Relaxed structures from a DFT study of the Lomer edge dislocation in Al (Fm-3m)

They can include metastable forms and reference structures, such as a clean host or a free molecule. Learned potentials proposed many of the starting structures, and made any amorphous part.

A clean dipole's atoms and cell (Al645), relaxed in PBEsol:
645
Lattice="61.4226 0 0 1.4014 60.2113 0 0 0 2.8393" pbc="T T T"
Al 43.072 3.649 0.001
Al 45.956 3.639 0.001
Al 37.286 3.734 0
Al 40.183 3.682 0
Al 48.84 3.655 0.001
Al 51.732 3.693 0.001
Al 54.636 3.751 0.001
Al 57.553 3.822 0
Al 60.486 3.907 0
Al 45.952 7.649 0
Al 37.331 7.716 0
Al 40.209 7.679 0
Al 43.081 7.656 0
Al 48.823 7.659 0.001
Al 51.699 7.685 0
Al 54.581 7.725 0
Al 34.446 7.763 0
Al 57.473 7.778 0
Al 60.376 7.841 0
Al 37.378 11.716 0
Al 40.235 11.686 0
Al 43.091 11.668 0
Al 45.947 11.661 0
Al 48.803 11.669 0.001
Al 51.661 11.688 0
Al 54.522 11.72 0
Al 57.386 11.76 0
Al 60.256 11.81 0
Al 37.426 15.736 0
Al 40.264 15.708 0
Al 43.103 15.69 0
Al 45.941 15.684 0
Al 48.781 15.69 0
Al 51.62 15.708 0
Al 54.458 15.736 0
Al 31.757 15.814 0
Al 34.59 15.771 0
Al 57.294 15.774 0
Al 40.291 19.745 0
Al 43.113 19.726 0
Al 45.936 19.718 0
Al 48.76 19.724 0
Al 51.582 19.743 0
Al 34.658 19.817 0
Al 37.472 19.776 0
Al 54.4 19.775 0
Al 57.213 19.818 0
Al 29.052 19.922 0
Al 31.85 19.865 0
Al 37.507 23.832 0
Al 40.311 23.795 0
Al 43.121 23.771 0
Al 45.933 23.761 0.001
Al 48.745 23.767 0
Al 51.555 23.79 0
Al 54.36 23.828 0
Al 31.915 23.938 0
Al 34.708 23.881 0
Al 57.159 23.88 0
Al 40.326 27.849 0
Al 43.126 27.817 0.001
Al 45.931 27.804 0.001
Al 48.737 27.811 0
Al 51.54 27.838 0
Al 37.531 27.897 0
Al 54.338 27.885 0
Al 57.129 27.947 0
Al 31.957 28.021 0
Al 34.742 27.955 0
Al 59.914 28.02 0
Al 45.932 31.837 0.001
Al 48.735 31.844 0.001
Al 40.339 31.904 0
Al 43.133 31.859 0.001
Al 51.533 31.881 0
Al 54.325 31.941 0
Al 34.771 32.036 0
Al 37.553 31.967 0
Al 57.11 32.017 0
Al 59.891 32.097 0
Al 1.25 32.175 0
Al 43.145 35.894 0.001
Al 45.937 35.855 0.001
Al 48.735 35.864 0.001
Al 51.525 35.918 0
Al 37.591 36.044 0
Al 40.365 35.964 0
Al 54.303 36.002 0
Al 34.816 36.121 0
Al 57.077 36.092 0
Al 59.854 36.176 0
Al 1.215 36.251 0
Al 43.19 39.937 0
Al 45.95 39.852 0.001
Al 48.726 39.862 0.001
Al 40.438 40.041 0
Al 51.484 39.965 0.001
Al 37.676 40.132 0
Al 54.237 40.079 0.001
Al 57.001 40.177 0.001
Al 1.149 40.323 0
Al 59.78 40.256 0
Al 3.952 40.377 0
Al 46.032 43.884 0
Al 48.636 43.903 0.001
Al 43.381 44.032 0
Al 40.649 44.143 0
Al 51.295 44.064 0.001
Al 37.868 44.219 0
Al 54.035 44.177 0.001
Al 35.059 44.28 0
Al 56.822 44.257 0
Al 59.635 44.321 0
Al 1.037 44.376 0
Al 47.37 47.647 0.001
Al 41.072 48.148 0
Al 44.023 48.064 0
Al 50.689 48.087 0.001
Al 38.151 48.229 0
Al 53.641 48.177 0.001
Al 32.382 48.346 0
Al 35.26 48.291 0
Al 56.561 48.263 0
Al 59.452 48.33 0
Al 29.512 48.397 0
Al 44.412 51.821 0.001
Al 47.357 51.773 0.001
Al 50.307 51.837 0.001
Al 41.333 52.056 0.001
Al 53.39 52.082 0.001
Al 35.434 52.24 0
Al 38.372 52.154 0
Al 56.352 52.187 0.001
Al 32.516 52.312 0
Al 59.293 52.279 0
Al 29.613 52.376 0
Al 44.444 55.848 0.001
Al 47.359 55.815 0.001
Al 41.511 55.929 0.001
Al 50.276 55.859 0.001
Al 53.212 55.95 0.001
Al 38.532 56.061 0
Al 56.198 56.091 0.001
Al 32.639 56.243 0
Al 35.581 56.155 0
Al 59.154 56.193 0
Al 29.709 56.323 0
Al 62.101 56.288 0
Al 26.788 56.397 0
Al 47.359 59.839 0.001
Al 41.556 59.907 0.001
Al 44.462 59.855 0.001
Al 50.257 59.863 0.001
Al 53.168 59.924 0.001
Al 38.634 59.981 0
Al 56.095 60.005 0.001
Al 35.694 60.073 0
Al 59.044 60.106 0
Al 32.754 60.16 0
Al 61.994 60.204 0
Al 44.512 1.636 1.42
Al 47.402 1.64 1.42
Al 38.717 1.717 1.42
Al 41.62 1.664 1.42
Al 50.297 1.674 1.42
Al 53.205 1.734 1.42
Al 35.801 1.786 1.42
Al 56.127 1.81 1.42
Al 32.872 1.867 1.419
Al 59.067 1.901 1.42
Al 0.593 1.997 1.419
Al 26.994 2.039 1.419
Al 29.936 1.95 1.419
Al 3.546 2.097 1.419
Al 24.049 2.129 1.419
Al 6.508 2.213 1.418
Al 21.094 2.236 1.419
Al 9.439 2.301 1.418
Al 18.167 2.315 1.418
Al 12.353 2.358 1.418
Al 15.256 2.363 1.418
Al 44.516 5.646 1.42
Al 47.393 5.648 1.42
Al 35.862 5.749 1.419
Al 38.753 5.699 1.42
Al 41.637 5.663 1.42
Al 50.273 5.67 1.42
Al 53.161 5.71 1.42
Al 32.959 5.81 1.419
Al 56.06 5.766 1.42
Al 58.971 5.832 1.42
Al 0.475 5.912 1.419
Al 30.046 5.878 1.419
Al 3.419 6.006 1.419
Al 24.18 6.042 1.419
Al 27.121 5.954 1.419
Al 6.379 6.111 1.418
Al 21.224 6.139 1.419
Al 9.402 6.292 1.418
Al 18.206 6.31 1.418
Al 12.342 6.383 1.418
Al 15.269 6.389 1.418
Al 35.918 9.733 1.419
Al 38.788 9.696 1.42
Al 41.654 9.669 1.42
Al 44.518 9.656 1.42
Al 47.382 9.657 1.42
Al 50.247 9.672 1.42
Al 53.116 9.701 1.42
Al 55.99 9.741 1.42
Al 30.159 9.833 1.419
Al 33.042 9.779 1.419
Al 58.873 9.792 1.42
Al 0.342 9.852 1.419
Al 3.249 9.922 1.419
Al 27.267 9.892 1.419
Al 6.183 10.013 1.419
Al 21.427 10.043 1.419
Al 24.36 9.958 1.419
Al 9.142 10.114 1.418
Al 18.468 10.137 1.419
Al 12.323 10.445 1.418
Al 15.289 10.46 1.418
Al 35.978 13.74 1.42
Al 38.826 13.708 1.42
Al 41.673 13.685 1.42
Al 44.521 13.673 1.42
Al 47.368 13.673 1.42
Al 50.216 13.685 1.42
Al 53.065 13.709 1.42
Al 55.915 13.743 1.42
Al 30.279 13.824 1.419
Al 33.129 13.779 1.419
Al 58.766 13.785 1.419
Al 61.62 13.834 1.419
Al 3.053 13.891 1.419
Al 24.572 13.928 1.419
Al 27.426 13.874 1.419
Al 5.92 13.953 1.419
Al 8.815 14.03 1.418
Al 21.703 13.985 1.419
Al 11.788 14.085 1.418
Al 15.802 14.084 1.419
Al 18.803 14.055 1.419
Al 38.864 17.738 1.42
Al 41.693 17.714 1.42
Al 44.523 17.701 1.42
Al 47.354 17.701 1.42
Al 50.185 17.713 1.42
Al 53.014 17.737 1.42
Al 33.215 17.813 1.42
Al 36.037 17.771 1.42
Al 55.84 17.772 1.42
Al 58.659 17.817 1.419
Al 2.846 17.937 1.419
Al 27.593 17.917 1.419
Al 30.399 17.861 1.419
Al 61.47 17.872 1.419
Al 5.625 18.019 1.419
Al 24.799 17.981 1.419
Al 8.378 18.124 1.419
Al 22.024 18.059 1.419
Al 19.274 18.158 1.419
Al 11.105 18.263 1.419
Al 16.549 18.287 1.419
Al 13.826 18.359 1.419
Al 44.526 21.742 1.42
Al 47.343 21.741 1.42
Al 36.087 21.823 1.42
Al 38.896 21.784 1.42
Al 41.709 21.756 1.42
Al 50.16 21.754 1.42
Al 52.973 21.781 1.42
Al 55.781 21.823 1.419
Al 30.49 21.93 1.42
Al 33.285 21.873 1.42
Al 58.581 21.877 1.419
Al 61.372 21.942 1.419
Al 2.73 22.019 1.419
Al 27.703 21.995 1.419
Al 5.501 22.109 1.419
Al 24.925 22.069 1.419
Al 8.268 22.209 1.419
Al 19.389 22.241 1.419
Al 22.156 22.152 1.419
Al 11.039 22.299 1.419
Al 13.827 22.34 1.419
Al 16.616 22.316 1.418
Al 38.919 25.841 1.42
Al 41.721 25.806 1.42
Al 44.527 25.786 1.42
Al 47.336 25.784 1.42
Al 50.144 25.8 1.42
Al 52.947 25.834 1.42
Al 33.332 25.947 1.419
Al 36.122 25.889 1.42
Al 55.745 25.883 1.42
Al 58.536 25.947 1.419
Al 30.546 26.012 1.419
Al 61.32 26.02 1.419
Al 2.678 26.101 1.419
Al 27.764 26.082 1.419
Al 5.456 26.185 1.419
Al 22.207 26.229 1.419
Al 24.985 26.155 1.419
Al 8.239 26.264 1.419
Al 11.031 26.321 1.419
Al 13.83 26.347 1.419
Al 16.63 26.337 1.418
Al 19.422 26.295 1.419
Al 44.53 29.827 1.42
Al 47.333 29.823 1.42
Al 50.136 29.842 1.42
Al 38.936 29.902 1.42
Al 41.73 29.855 1.42
Al 52.934 29.884 1.42
Al 55.726 29.946 1.42
Al 33.364 30.029 1.419
Al 36.148 29.962 1.42
Al 58.511 30.019 1.42
Al 30.582 30.098 1.419
Al 61.293 30.098 1.419
Al 2.653 30.176 1.419
Al 5.438 30.25 1.419
Al 25.016 30.234 1.419
Al 27.8 30.167 1.419
Al 8.23 30.311 1.419
Al 19.434 30.341 1.419
Al 22.228 30.294 1.419
Al 11.028 30.354 1.419
Al 13.831 30.373 1.419
Al 16.634 30.369 1.419
Al 47.334 33.849 1.42
Al 41.742 33.901 1.42
Al 44.535 33.859 1.42
Al 50.134 33.875 1.42
Al 52.925 33.931 1.42
Al 36.179 34.041 1.42
Al 38.958 33.967 1.42
Al 55.708 34.01 1.42
Al 33.4 34.114 1.419
Al 58.486 34.095 1.42
Al 2.629 34.249 1.419
Al 27.833 34.249 1.419
Al 30.618 34.184 1.419
Al 61.266 34.175 1.419
Al 5.419 34.312 1.419
Al 25.042 34.307 1.419
Al 8.217 34.362 1.419
Al 11.021 34.396 1.419
Al 13.828 34.411 1.419
Al 16.637 34.409 1.419
Al 19.443 34.39 1.419
Al 22.245 34.355 1.419
Al 44.548 37.88 1.42
Al 47.337 37.855 1.42
Al 50.125 37.897 1.42
Al 39.009 38.044 1.42
Al 41.775 37.954 1.42
Al 52.897 37.987 1.42
Al 36.239 38.127 1.419
Al 55.663 38.087 1.42
Al 33.461 38.201 1.419
Al 58.435 38.176 1.42
Al 2.583 38.319 1.419
Al 27.88 38.323 1.419
Al 30.675 38.266 1.419
Al 61.215 38.253 1.42
Al 5.383 38.373 1.419
Al 8.191 38.414 1.419
Al 11.005 38.442 1.419
Al 19.455 38.439 1.419
Al 22.268 38.412 1.419
Al 25.077 38.373 1.419
Al 13.821 38.455 1.419
Al 16.639 38.454 1.419
Al 47.338 41.837 1.42
Al 44.615 41.908 1.42
Al 50.059 41.933 1.42
Al 41.89 42.038 1.42
Al 39.141 42.137 1.419
Al 52.787 42.072 1.42
Al 36.366 42.215 1.419
Al 55.54 42.177 1.42
Al 30.765 42.335 1.419
Al 33.571 42.279 1.419
Al 58.319 42.258 1.42
Al 61.117 42.324 1.42
Al 2.505 42.379 1.419
Al 5.325 42.424 1.419
Al 25.127 42.425 1.419
Al 27.949 42.383 1.419
Al 8.15 42.459 1.419
Al 10.979 42.483 1.419
Al 13.81 42.495 1.419
Al 16.641 42.494 1.419
Al 19.471 42.482 1.419
Al 22.3 42.458 1.419
Al 42.361 46.141 1.42
Al 45.363 46.111 1.42
Al 49.377 46.111 1.42
Al 39.461 46.211 1.42
Al 52.349 46.166 1.42
Al 55.244 46.242 1.42
Al 33.738 46.322 1.419
Al 36.593 46.268 1.42
Al 58.112 46.305 1.42
Al 2.399 46.411 1.419
Al 28.035 46.416 1.419
Al 30.885 46.371 1.419
Al 60.967 46.362 1.42
Al 5.249 46.453 1.419
Al 8.099 46.486 1.419
Al 10.948 46.51 1.419
Al 13.796 46.523 1.419
Al 16.644 46.523 1.419
Al 19.491 46.511 1.419
Al 22.338 46.488 1.419
Al 25.186 46.456 1.419
Al 45.875 49.736 1.42
Al 48.842 49.751 1.421
Al 42.697 50.058 1.42
Al 52.022 50.082 1.421
Al 36.804 50.237 1.42
Al 39.737 50.152 1.42
Al 54.981 50.183 1.42
Al 33.898 50.304 1.42
Al 57.915 50.274 1.42
Al 60.822 50.344 1.419
Al 2.291 50.404 1.419
Al 28.122 50.417 1.419
Al 31.006 50.363 1.42
Al 5.174 50.455 1.419
Al 8.049 50.495 1.419
Al 10.918 50.524 1.419
Al 13.783 50.539 1.419
Al 16.646 50.54 1.419
Al 19.51 50.527 1.419
Al 22.376 50.5 1.419
Al 25.246 50.463 1.419
Al 45.895 53.806 1.42
Al 48.822 53.813 1.421
Al 42.958 53.886 1.42
Al 51.763 53.904 1.421
Al 39.94 54.057 1.42
Al 54.786 54.085 1.421
Al 34.043 54.242 1.42
Al 36.984 54.154 1.42
Al 57.745 54.189 1.42
Al 31.118 54.318 1.42
Al 60.69 54.283 1.419
Al 2.194 54.363 1.419
Al 5.104 54.43 1.419
Al 25.303 54.447 1.419
Al 28.206 54.386 1.419
Al 8.004 54.486 1.419
Al 10.891 54.526 1.419
Al 13.772 54.548 1.419
Al 16.649 54.55 1.419
Al 19.527 54.533 1.419
Al 22.411 54.496 1.419
Al 45.908 57.833 1.421
Al 48.811 57.838 1.421
Al 42.997 57.88 1.42
Al 51.725 57.895 1.421
Al 40.071 57.96 1.42
Al 54.656 57.982 1.421
Al 37.115 58.067 1.42
Al 57.619 58.098 1.42
Al 31.228 58.245 1.42
Al 34.17 58.157 1.42
Al 60.572 58.198 1.42
Al 2.097 58.294 1.419
Al 28.293 58.328 1.419
Al 5.038 58.385 1.419
Al 25.363 58.41 1.419
Al 7.96 58.462 1.418
Al 10.868 58.521 1.418
Al 19.545 58.531 1.419
Al 22.447 58.479 1.419
Al 13.763 58.556 1.418
Al 16.652 58.56 1.418
Al 28.411 0.036 2.839
Al 2.12 0.09 2.838
Al 25.471 0.123 2.839
Al 5.07 0.191 2.838
Al 22.53 0.214 2.839
Al 7.997 0.272 2.838
Al 10.907 0.333 2.838
Al 16.702 0.341 2.838
Al 19.609 0.288 2.838
Al 13.805 0.357 2.838
Al 34.376 3.799 2.839
Al 31.455 3.872 2.839
Al 2.01 4.002 2.839
Al 25.583 4.04 2.838
Al 28.525 3.952 2.838
Al 4.966 4.105 2.838
Al 22.632 4.135 2.838
Al 7.952 4.246 2.838
Al 10.888 4.337 2.837
Al 16.721 4.348 2.838
Al 19.653 4.266 2.838
Al 13.805 4.381 2.838
Al 31.552 7.82 2.839
Al 1.872 7.917 2.839
Al 28.648 7.884 2.839
Al 4.812 8.009 2.838
Al 22.792 8.042 2.838
Al 25.731 7.955 2.838
Al 7.775 8.114 2.838
Al 19.832 8.14 2.838
Al 10.858 8.359 2.838
Al 13.807 8.422 2.838
Al 16.753 8.375 2.838
Al 28.782 11.85 2.839
Al 31.652 11.798 2.839
Al 34.517 11.754 2.839
Al 1.712 11.866 2.839
Al 4.603 11.933 2.839
Al 25.904 11.904 2.838
Al 7.523 12.019 2.838
Al 20.093 12.048 2.838
Al 23.013 11.967 2.838
Al 10.475 12.109 2.838
Al 17.141 12.132 2.838
Al 13.794 12.548 2.838
Al 60.127 15.82 2.839
Al 1.529 15.875 2.839
Al 4.343 15.938 2.839
Al 26.105 15.916 2.839
Al 28.927 15.862 2.839
Al 7.129 16.018 2.838
Al 23.296 15.976 2.839
Al 9.869 16.132 2.838
Al 20.515 16.053 2.839
Al 17.784 16.164 2.839
Al 12.529 16.292 2.838
Al 15.132 16.312 2.839
Al 1.385 19.939 2.839
Al 60.016 19.873 2.839
Al 4.163 20.019 2.838
Al 26.264 19.987 2.839
Al 6.928 20.116 2.838
Al 23.489 20.064 2.839
Al 9.68 20.231 2.838
Al 20.727 20.155 2.839
Al 12.438 20.334 2.838
Al 15.214 20.344 2.838
Al 17.974 20.259 2.838
Al 59.949 23.945 2.839
Al 1.31 24.02 2.839
Al 29.129 24.003 2.839
Al 4.087 24.104 2.839
Al 26.348 24.075 2.839
Al 6.861 24.194 2.838
Al 20.799 24.232 2.838
Al 23.573 24.152 2.838
Al 9.639 24.277 2.838
Al 12.43 24.332 2.838
Al 15.228 24.34 2.838
Al 18.02 24.301 2.838
Al 1.273 28.099 2.839
Al 29.175 28.09 2.839
Al 4.055 28.179 2.839
Al 23.611 28.229 2.838
Al 26.393 28.16 2.839
Al 6.84 28.255 2.838
Al 9.631 28.315 2.838
Al 18.031 28.337 2.838
Al 20.825 28.291 2.838
Al 12.43 28.352 2.838
Al 15.232 28.359 2.838
Al 31.99 32.106 2.839
Al 4.036 32.248 2.839
Al 26.422 32.241 2.839
Al 29.207 32.175 2.839
Al 6.827 32.31 2.839
Al 20.838 32.347 2.838
Al 23.633 32.299 2.838
Al 9.624 32.357 2.838
Al 12.427 32.385 2.838
Al 15.233 32.392 2.838
Al 18.038 32.379 2.838
Al 32.036 36.192 2.839
Al 4.006 36.316 2.839
Al 26.456 36.315 2.838
Al 29.249 36.258 2.839
Al 6.804 36.367 2.839
Al 9.609 36.406 2.838
Al 12.419 36.428 2.838
Al 15.232 36.435 2.838
Al 18.044 36.425 2.838
Al 20.853 36.401 2.838
Al 23.657 36.364 2.838
Al 34.9 40.209 2.839
Al 29.314 40.331 2.839
Al 32.113 40.274 2.839
Al 6.764 40.421 2.839
Al 23.693 40.42 2.838
Al 26.507 40.379 2.838
Al 9.582 40.452 2.839
Al 12.404 40.471 2.838
Al 15.228 40.477 2.838
Al 18.051 40.47 2.838
Al 20.873 40.451 2.838
Al 32.238 44.334 2.839
Al 3.87 44.422 2.839
Al 26.574 44.424 2.839
Al 29.408 44.382 2.839
Al 6.706 44.46 2.839
Al 9.544 44.488 2.839
Al 12.384 44.506 2.838
Al 15.223 44.512 2.838
Al 18.062 44.506 2.838
Al 20.9 44.488 2.838
Al 23.738 44.46 2.839
Al 3.779 48.436 2.839
Al 26.648 48.442 2.839
Al 62.331 48.386 2.839
Al 6.643 48.476 2.838
Al 9.503 48.507 2.838
Al 12.361 48.527 2.838
Al 15.217 48.534 2.838
Al 18.073 48.528 2.838
Al 20.929 48.509 2.839
Al 23.787 48.48 2.839
Al 3.691 52.417 2.839
Al 26.718 52.433 2.839
Al 62.211 52.354 2.839
Al 6.584 52.471 2.839
Al 9.465 52.511 2.838
Al 12.341 52.537 2.838
Al 15.212 52.547 2.838
Al 18.083 52.54 2.838
Al 20.955 52.517 2.839
Al 23.833 52.48 2.839
Al 3.611 56.373 2.839
Al 6.528 56.444 2.838
Al 9.432 56.503 2.838
Al 12.324 56.541 2.838
Al 18.092 56.546 2.838
Al 20.981 56.513 2.839
Al 23.878 56.462 2.839
Al 15.209 56.556 2.838
